Relaxed structures: GaAs0.4375Sb0.5625/In0.3125Al0.6875As0.5Sb0.5 on InP(001)

Each layer is strained to the substrate's lattice, and an alloy is one quasirandom cell.

A superlattice of the two layers (Al15As21Ga24In9Sb27), relaxed in r2SCAN:
96
Lattice="8.3226 0 0 0 8.3226 0 0 0 36.2938" pbc="T T T"
Ga 4.087 0.02 0.741
Ga 4.155 4.148 0.722
Ga 8.319 4.12 0.707
Ga 0.063 0.057 0.757
As 2.07 0.041 2.187
Sb 2.065 4.145 2.243
Sb 6.243 0.01 2.263
Sb 6.25 4.153 2.277
Ga 2.072 6.362 3.612
Ga 2.027 1.986 3.715
Ga 6.241 6.247 3.807
Ga 6.328 2.076 3.863
As 0.069 2.059 5.215
Sb 4.121 2.061 5.285
Sb 0.064 6.261 5.26
Sb 4.089 6.266 5.265
Ga 0.099 0.116 6.711
Ga 0.113 4.045 6.688
Ga 4.035 4.165 6.815
Ga 4.049 8.322 6.85
As 2.03 0.032 8.223
Sb 6.277 0.032 8.206
As 2.034 4.13 8.224
Sb 6.272 4.135 8.215
Ga 1.982 6.246 9.546
Ga 2.062 2.076 9.632
Ga 6.369 6.265 9.721
Ga 6.246 2.061 9.806
As 4.104 2.041 11.062
As 0.047 2.064 11.081
As 0.067 6.269 11.085
Sb 4.125 6.267 11.082
Ga 0.031 4.164 12.385
Ga 0.109 0.012 12.496
Ga 4.143 4.034 12.453
Ga 4.038 0.115 12.597
Sb 6.267 4.114 13.945
Sb 6.269 0.049 13.993
As 2.037 0.05 14.045
Sb 2.065 4.14 13.975
Ga 6.214 6.228 15.447
Ga 2.091 6.316 15.409
Ga 1.969 2.042 15.522
Ga 6.365 2.097 15.605
Sb 0 6.148 16.95
Sb 4.141 2.1 17.007
As 0.031 2.161 17.037
Sb 4.147 6.222 17.022
Al 4.141 0.014 18.546
In 0.044 0.047 18.557
Al 8.274 4.078 18.581
Al 4.208 4.142 18.651
As 6.253 4.101 19.995
Sb 6.153 0.021 20.146
Sb 2.067 4.202 20.189
Sb 2.198 8.246 20.263
In 6.165 6.09 21.694
In 6.204 2.193 21.806
Al 2.213 6.207 21.879
In 2.106 2.077 21.956
Sb 0.046 6.299 23.339
As 8.265 2.031 23.398
As 4.145 6.185 23.388
As 4.209 2.119 23.49
Al 4.248 8.304 24.73
Al 4.172 4.167 24.833
Al 8.193 0.106 24.863
In 0.002 4.084 24.979
Sb 2.104 0.028 26.29
As 6.176 0.031 26.271
As 2.244 4.125 26.333
As 6.09 4.147 26.346
Al 6.183 6.258 27.61
Al 6.107 2.083 27.717
Al 2.13 6.119 27.716
Al 2.229 2.195 27.82
Sb 8.305 2.195 29.194
Sb 8.28 6.092 29.158
As 4.197 2.129 29.282
Sb 4.196 6.238 29.312
Al 4.152 0.144 30.701
Al 4.275 4.059 30.822
In 0.08 8.284 30.786
Al 8.184 4.161 30.931
Sb 6.157 0.039 32.33
As 6.192 4.104 32.346
Sb 2.106 4.215 32.335
Sb 2.242 8.275 32.465
Al 2.247 6.2 34.043
In 6.085 6.168 33.957
In 2.075 2.125 34.131
In 6.233 2.131 34.088
Sb 0.066 6.252 35.497
As 4.161 2.096 35.681
As 8.309 2.086 35.67
As 4.084 6.225 35.651
